Relaxed structures from a DFT study of the etch step (*N)2SiF2 + HF(g) → (*N)SiF3 + *NH (HF breaking the Si-N back bond; once the site has reacted with 1 HF) on amorphous Si3N4 with 4.3 F and 4.3 NH per nm²

They can include metastable forms, forms that only their symmetry keeps from distorting, and reference structures, such as a clean host or a free molecule. Many lattices were held, and may come from another functional. Learned potentials proposed many of the starting structures, and made any amorphous part.

A slab (7 F, 20 H, 41 N and 31 Si atoms), relaxed in r2SCAN+rVV10 with the first 39 atoms held:
99
Lattice="10.7284 0 0 0.5929 10.8538 0 0 0 22.5" pbc="T T F"
H 2.188 4.547 6
H 5.754 2.33 6.18
H 10.494 4.261 6.169
H 3.997 7.335 6.398
H 6.981 8.052 6.418
H 3.483 2.948 6.589
H 6.258 10.457 6.727
H 5.228 4.859 6.786
Si 1.007 4.577 6.898
H 1.956 8.568 7.009
H 10.335 1.802 7.179
N 3.734 6.919 7.282
Si 5.192 1.868 7.478
N 3.711 2.662 7.536
N 8.811 6.255 7.483
H 2.967 10.382 7.474
N 5.474 0.144 7.553
H 8.732 0.884 7.606
H 11.187 8.916 7.608
N 0.959 6.191 7.706
Si 7.428 7.49 7.714
N 8.138 0.096 7.828
Si 4.791 5.75 7.882
Si 2.231 7.385 7.867
N 10.335 8.554 8.019
N 1.193 3.546 8.275
Si 10.277 6.88 8.401
N 3.258 10.443 8.433
Si 10.619 2.415 8.501
N 6.178 6.616 8.522
Si 6.697 0.455 8.707
N 6.376 2.136 8.839
Si 2.889 3.427 8.774
Si 9.291 9.658 8.783
Si 8.696 4.95 8.914
N 7.897 8.588 8.904
N 9.094 3.269 8.985
N 3.942 4.813 9.137
N 2.371 7.853 9.543
Si 2.258 0.789 9.64
N 0.54 1.161 9.593
Si 3.494 9.255 9.636
Si 7.465 3.053 9.804
N 9.805 5.966 9.792
N 7.268 4.75 9.858
N 3.071 2.269 10.003
N 4.998 8.639 10.019
Si 6.661 8.909 10.047
Si 6.436 6.204 10.206
N 9.665 10.443 10.303
N 7.119 10.529 10.348
Si 3.938 5.086 10.833
N 3.437 10.556 10.835
Si 10.49 0.297 10.901
Si 1.989 7.068 11.135
N 7.111 7.558 11.055
N 5.024 6.287 11.231
N 2.318 5.32 11.34
N 7.692 2.546 11.423
Si 10.064 5.784 11.455
Si 8.447 10.319 11.521
Si 3.704 2.439 11.595
N 4.688 3.789 11.608
Si 4.711 7.931 11.623
N 0.4 7.105 11.749
N 0.986 9.808 11.736
N 10.52 4.12 11.801
N 3.057 8.026 12.146
N 4.801 1.254 12.161
N 10.169 1.408 12.162
Si 9.316 2.87 12.194
Si 4.52 10.646 12.202
Si 1.439 4.163 12.374
N 8.987 8.868 12.415
Si 6.477 1.77 12.488
H 5.025 4.067 12.526
N 8.75 6.02 12.53
Si 7.953 7.507 12.511
Si 10.684 8.612 12.488
N 2.303 2.652 12.622
N 5.412 9.217 12.557
N 7.399 0.407 12.876
Si 2.2 9.415 12.9
H 10.098 0.947 13.064
H 8.733 5.451 13.368
N 3.241 10.723 13.459
H 5.516 9.079 13.564
F 6.275 2.753 13.724
F 8.924 3.167 13.711
F 1.374 4.812 13.833
F 7.071 7.522 13.84
H 7.958 10.769 13.759
Si 2.214 1.498 13.908
N 0.94 8.803 13.919
F 0.803 1.523 14.616
H 1.065 8.092 14.627
H 4.079 10.057 14.857
F 3.261 1.903 15.019
F 4.666 9.527 15.391

A slab (7 F, 20 H, 41 N and 31 Si atoms), relaxed in r2SCAN+rVV10 with the first 39 atoms held:
99
Lattice="10.7284 0 0 0.5929 10.8538 0 0 0 22.5" pbc="T T F"
H 2.188 4.547 6
H 5.754 2.33 6.18
H 10.494 4.261 6.169
H 3.997 7.335 6.398
H 6.981 8.052 6.418
H 3.483 2.948 6.589
H 6.258 10.457 6.727
H 5.228 4.859 6.786
Si 1.007 4.577 6.898
H 1.956 8.568 7.009
H 10.335 1.802 7.179
N 3.734 6.919 7.282
Si 5.192 1.868 7.478
N 3.711 2.662 7.536
N 8.811 6.255 7.483
H 2.967 10.382 7.474
N 5.474 0.144 7.553
H 8.732 0.884 7.606
H 11.187 8.916 7.608
N 0.959 6.191 7.706
Si 7.428 7.49 7.714
N 8.138 0.096 7.828
Si 4.791 5.75 7.882
Si 2.231 7.385 7.867
N 10.335 8.554 8.019
N 1.193 3.546 8.275
Si 10.277 6.88 8.401
N 3.258 10.443 8.433
Si 10.619 2.415 8.501
N 6.178 6.616 8.522
Si 6.697 0.455 8.707
N 6.376 2.136 8.839
Si 2.889 3.427 8.774
Si 9.291 9.658 8.783
Si 8.696 4.95 8.914
N 7.897 8.588 8.904
N 9.094 3.269 8.985
N 3.942 4.813 9.137
N 2.371 7.853 9.543
N 0.529 1.139 9.587
Si 3.493 9.26 9.64
Si 2.246 0.787 9.66
Si 7.47 3.048 9.802
N 9.794 5.966 9.782
N 7.271 4.744 9.86
N 4.996 8.632 10.003
N 3.013 2.296 10.063
Si 6.66 8.911 10.053
Si 6.448 6.199 10.199
N 9.673 10.431 10.316
N 7.124 10.534 10.348
Si 3.957 5.084 10.823
Si 10.504 0.27 10.923
N 3.419 10.55 10.86
N 7.134 7.547 11.038
Si 1.978 7.068 11.093
N 5.045 6.279 11.23
N 2.322 5.344 11.276
N 7.707 2.524 11.417
Si 10.036 5.786 11.438
Si 8.448 10.312 11.528
Si 3.692 2.469 11.649
N 4.738 3.781 11.568
Si 4.704 7.917 11.601
N 11.114 7.096 11.706
N 10.507 4.121 11.761
N 0.989 9.778 11.771
N 3.055 7.963 12.125
N 4.765 1.253 12.194
N 10.191 1.399 12.176
Si 9.326 2.852 12.189
Si 1.413 4.285 12.319
Si 4.484 10.631 12.252
N 8.978 8.861 12.43
Si 6.459 1.756 12.476
H 5.101 4.09 12.467
N 8.743 6.017 12.536
Si 7.944 7.502 12.507
Si 10.67 8.583 12.486
N 5.459 9.205 12.493
N 2.403 2.919 12.771
N 7.363 0.386 12.873
Si 2.196 9.303 12.921
H 10.495 1.081 13.09
H 8.734 5.438 13.366
H 5.632 9.054 13.482
N 3.26 10.507 13.48
F 6.288 2.753 13.711
F 8.95 3.18 13.707
F 1.231 5.024 13.742
F 7.054 7.512 13.84
H 8.056 10.824 13.787
N 0.924 8.683 13.926
Si 2.642 2.834 14.462
H 3.479 10.571 14.465
H 1.042 7.896 14.553
F 3.652 1.708 14.914
F 3.294 4.134 15.069
F 1.281 2.544 15.194

A slab (7 F, 20 H, 41 N and 31 Si atoms), relaxed in r2SCAN+rVV10 with the first 39 atoms held:
99
Lattice="10.7284 0 0 0.5929 10.8538 0 0 0 22.5" pbc="T T F"
H 2.188 4.547 6
H 5.754 2.33 6.18
H 10.494 4.261 6.169
H 3.997 7.335 6.398
H 6.981 8.052 6.418
H 3.483 2.948 6.589
H 6.258 10.457 6.727
H 5.228 4.859 6.786
Si 1.007 4.577 6.898
H 1.956 8.568 7.009
H 10.335 1.802 7.179
N 3.734 6.919 7.282
Si 5.192 1.868 7.478
N 3.711 2.662 7.536
N 8.811 6.255 7.483
H 2.967 10.382 7.474
N 5.474 0.144 7.553
H 8.732 0.884 7.606
H 11.187 8.916 7.608
N 0.959 6.191 7.706
Si 7.428 7.49 7.714
N 8.138 0.096 7.828
Si 4.791 5.75 7.882
Si 2.231 7.385 7.867
N 10.335 8.554 8.019
N 1.193 3.546 8.275
Si 10.277 6.88 8.401
N 3.258 10.443 8.433
Si 10.619 2.415 8.501
N 6.178 6.616 8.522
Si 6.697 0.455 8.707
N 6.376 2.136 8.839
Si 2.889 3.427 8.774
Si 9.291 9.658 8.783
Si 8.696 4.95 8.914
N 7.897 8.588 8.904
N 9.094 3.269 8.985
N 3.942 4.813 9.137
N 2.371 7.853 9.543
Si 2.259 0.789 9.641
N 0.541 1.161 9.592
Si 3.495 9.257 9.636
Si 7.464 3.053 9.805
N 9.807 5.965 9.794
N 7.266 4.75 9.855
N 3.071 2.271 10.004
N 4.997 8.634 10.018
Si 6.659 8.91 10.046
Si 6.436 6.204 10.206
N 9.665 10.445 10.3
N 7.119 10.53 10.348
Si 3.941 5.086 10.833
N 3.448 10.556 10.827
Si 10.495 0.289 10.898
Si 1.986 7.076 11.142
N 7.109 7.559 11.053
N 5.023 6.288 11.235
N 2.321 5.32 11.345
N 7.692 2.549 11.426
Si 10.058 5.785 11.457
Si 8.448 10.315 11.517
Si 3.71 2.439 11.593
N 4.695 3.788 11.602
Si 4.705 7.931 11.622
N 0.994 9.791 11.715
N 10.522 4.122 11.819
N 0.401 7.095 11.773
N 4.803 1.254 12.163
N 10.173 1.402 12.16
Si 9.315 2.863 12.201
N 3.055 8.029 12.154
Si 4.506 10.652 12.216
Si 1.448 4.147 12.351
N 8.989 8.865 12.409
Si 6.477 1.766 12.488
H 5.036 4.066 12.519
N 8.719 5.996 12.507
Si 7.957 7.502 12.503
Si 10.685 8.616 12.495
N 2.313 2.656 12.626
N 5.409 9.221 12.552
N 7.396 0.398 12.87
Si 2.198 9.435 12.911
H 10.136 0.95 13.069
H 8.811 5.532 13.406
N 3.229 10.739 13.435
H 5.566 9.081 13.546
F 6.284 2.739 13.734
F 8.935 3.146 13.723
F 1.399 4.79 13.847
F 7.077 7.533 13.837
H 8.032 10.795 13.769
Si 2.233 1.489 13.915
N 0.927 8.849 13.922
F 0.823 1.548 14.628
H 0.312 5.723 14.692
H 0.982 8.19 14.687
F 3.279 1.928 15.017
F 10.407 6.327 15.031

A slab (7 F, 20 H, 41 N and 31 Si atoms), relaxed in r2SCAN+rVV10 with the first 39 atoms held:
99
Lattice="10.7284 0 0 0.5929 10.8538 0 0 0 22.5" pbc="T T F"
H 2.188 4.547 6
H 5.754 2.33 6.18
H 10.494 4.261 6.169
H 3.997 7.335 6.398
H 6.981 8.052 6.418
H 3.483 2.948 6.589
H 6.258 10.457 6.727
H 5.228 4.859 6.786
Si 1.007 4.577 6.898
H 1.956 8.568 7.009
H 10.335 1.802 7.179
N 3.734 6.919 7.282
Si 5.192 1.868 7.478
N 3.711 2.662 7.536
N 8.811 6.255 7.483
H 2.967 10.382 7.474
N 5.474 0.144 7.553
H 8.732 0.884 7.606
H 11.187 8.916 7.608
N 0.959 6.191 7.706
Si 7.428 7.49 7.714
N 8.138 0.096 7.828
Si 4.791 5.75 7.882
Si 2.231 7.385 7.867
N 10.335 8.554 8.019
N 1.193 3.546 8.275
Si 10.277 6.88 8.401
N 3.258 10.443 8.433
Si 10.619 2.415 8.501
N 6.178 6.616 8.522
Si 6.697 0.455 8.707
N 6.376 2.136 8.839
Si 2.889 3.427 8.774
Si 9.291 9.658 8.783
Si 8.696 4.95 8.914
N 7.897 8.588 8.904
N 9.094 3.269 8.985
N 3.942 4.813 9.137
N 2.371 7.853 9.543
Si 2.258 0.788 9.64
N 0.54 1.162 9.595
Si 3.494 9.256 9.636
Si 7.464 3.054 9.804
N 9.803 5.968 9.792
N 7.268 4.751 9.858
N 3.073 2.267 9.999
N 4.998 8.638 10.021
Si 6.66 8.909 10.046
Si 6.433 6.203 10.206
N 9.668 10.442 10.301
N 7.12 10.529 10.347
Si 3.94 5.082 10.837
N 3.442 10.554 10.83
Si 10.494 0.294 10.902
Si 1.991 7.069 11.138
N 7.108 7.559 11.057
N 5.021 6.288 11.229
N 2.319 5.321 11.343
N 7.691 2.549 11.426
Si 10.065 5.781 11.454
Si 8.448 10.314 11.515
Si 3.706 2.444 11.588
N 4.696 3.788 11.612
Si 4.706 7.929 11.623
N 0.988 9.804 11.735
N 10.519 4.116 11.792
N 0.4 7.102 11.75
N 3.055 8.031 12.15
N 4.796 1.255 12.165
N 10.174 1.405 12.167
Si 9.318 2.869 12.192
Si 4.504 10.651 12.213
Si 1.439 4.167 12.375
N 8.99 8.865 12.411
Si 6.475 1.768 12.485
N 8.751 6.018 12.531
Si 7.957 7.505 12.507
Si 10.687 8.61 12.485
N 2.304 2.658 12.619
H 4.94 4.084 12.56
N 5.405 9.221 12.557
N 7.395 0.398 12.865
Si 2.2 9.426 12.911
H 10.091 0.939 13.065
H 8.726 5.441 13.363
N 3.227 10.738 13.442
H 5.549 9.078 13.553
F 8.929 3.164 13.712
F 6.292 2.706 13.757
F 1.333 4.803 13.837
F 7.079 7.534 13.843
H 8.008 10.785 13.76
Si 2.215 1.489 13.889
N 0.935 8.807 13.922
F 4.231 4.509 14.49
H 1.058 8.095 14.63
F 0.833 1.544 14.65
H 4.007 3.663 14.815
F 3.284 1.971 14.989

A slab (7 F, 20 H, 41 N and 31 Si atoms), relaxed in r2SCAN+rVV10 with the first 39 atoms held:
99
Lattice="10.7284 0 0 0.5929 10.8538 0 0 0 22.5" pbc="T T F"
H 2.188 4.547 6
H 5.754 2.33 6.18
H 10.494 4.261 6.169
H 3.997 7.335 6.398
H 6.981 8.052 6.418
H 3.483 2.948 6.589
H 6.258 10.457 6.727
H 5.228 4.859 6.786
Si 1.007 4.577 6.898
H 1.956 8.568 7.009
H 10.335 1.802 7.179
N 3.734 6.919 7.282
Si 5.192 1.868 7.478
N 3.711 2.662 7.536
N 8.811 6.255 7.483
H 2.967 10.382 7.474
N 5.474 0.144 7.553
H 8.732 0.884 7.606
H 11.187 8.916 7.608
N 0.959 6.191 7.706
Si 7.428 7.49 7.714
N 8.138 0.096 7.828
Si 4.791 5.75 7.882
Si 2.231 7.385 7.867
N 10.335 8.554 8.019
N 1.193 3.546 8.275
Si 10.277 6.88 8.401
N 3.258 10.443 8.433
Si 10.619 2.415 8.501
N 6.178 6.616 8.522
Si 6.697 0.455 8.707
N 6.376 2.136 8.839
Si 2.889 3.427 8.774
Si 9.291 9.658 8.783
Si 8.696 4.95 8.914
N 7.897 8.588 8.904
N 9.094 3.269 8.985
N 3.942 4.813 9.137
N 2.371 7.853 9.543
Si 2.258 0.789 9.64
N 0.54 1.161 9.594
Si 3.494 9.255 9.636
Si 7.465 3.053 9.803
N 9.804 5.966 9.792
N 7.267 4.75 9.858
N 3.072 2.268 10.002
N 4.998 8.637 10.017
Si 6.661 8.909 10.047
Si 6.435 6.203 10.205
N 9.665 10.443 10.303
N 7.119 10.529 10.347
Si 3.938 5.086 10.833
N 3.439 10.556 10.834
Si 10.491 0.296 10.9
Si 1.988 7.069 11.136
N 7.11 7.557 11.055
N 5.024 6.287 11.232
N 2.317 5.32 11.339
N 7.692 2.545 11.423
Si 10.065 5.783 11.455
Si 8.446 10.32 11.52
Si 3.704 2.439 11.594
N 4.687 3.789 11.608
Si 4.712 7.93 11.622
N 0.4 7.105 11.75
N 0.989 9.805 11.732
N 10.52 4.118 11.8
N 3.058 8.027 12.146
N 4.801 1.255 12.16
N 10.169 1.405 12.163
Si 9.316 2.868 12.194
Si 4.522 10.646 12.2
Si 1.44 4.162 12.373
N 8.987 8.868 12.413
Si 6.476 1.77 12.488
H 5.021 4.068 12.528
N 8.75 6.019 12.529
Si 7.954 7.506 12.509
Si 10.684 8.613 12.487
N 2.302 2.65 12.621
N 5.416 9.217 12.551
N 7.396 0.405 12.876
Si 2.202 9.415 12.9
H 10.105 0.946 13.066
H 8.737 5.452 13.369
N 3.245 10.721 13.459
H 5.544 9.089 13.556
F 6.278 2.752 13.725
F 8.924 3.165 13.711
F 1.373 4.809 13.833
F 7.073 7.523 13.838
H 7.956 10.768 13.759
Si 2.219 1.497 13.907
N 0.938 8.811 13.919
F 0.81 1.519 14.619
H 1.055 8.112 14.641
H 4.159 10.101 14.87
F 3.269 1.907 15.014
F 4.817 9.64 15.383
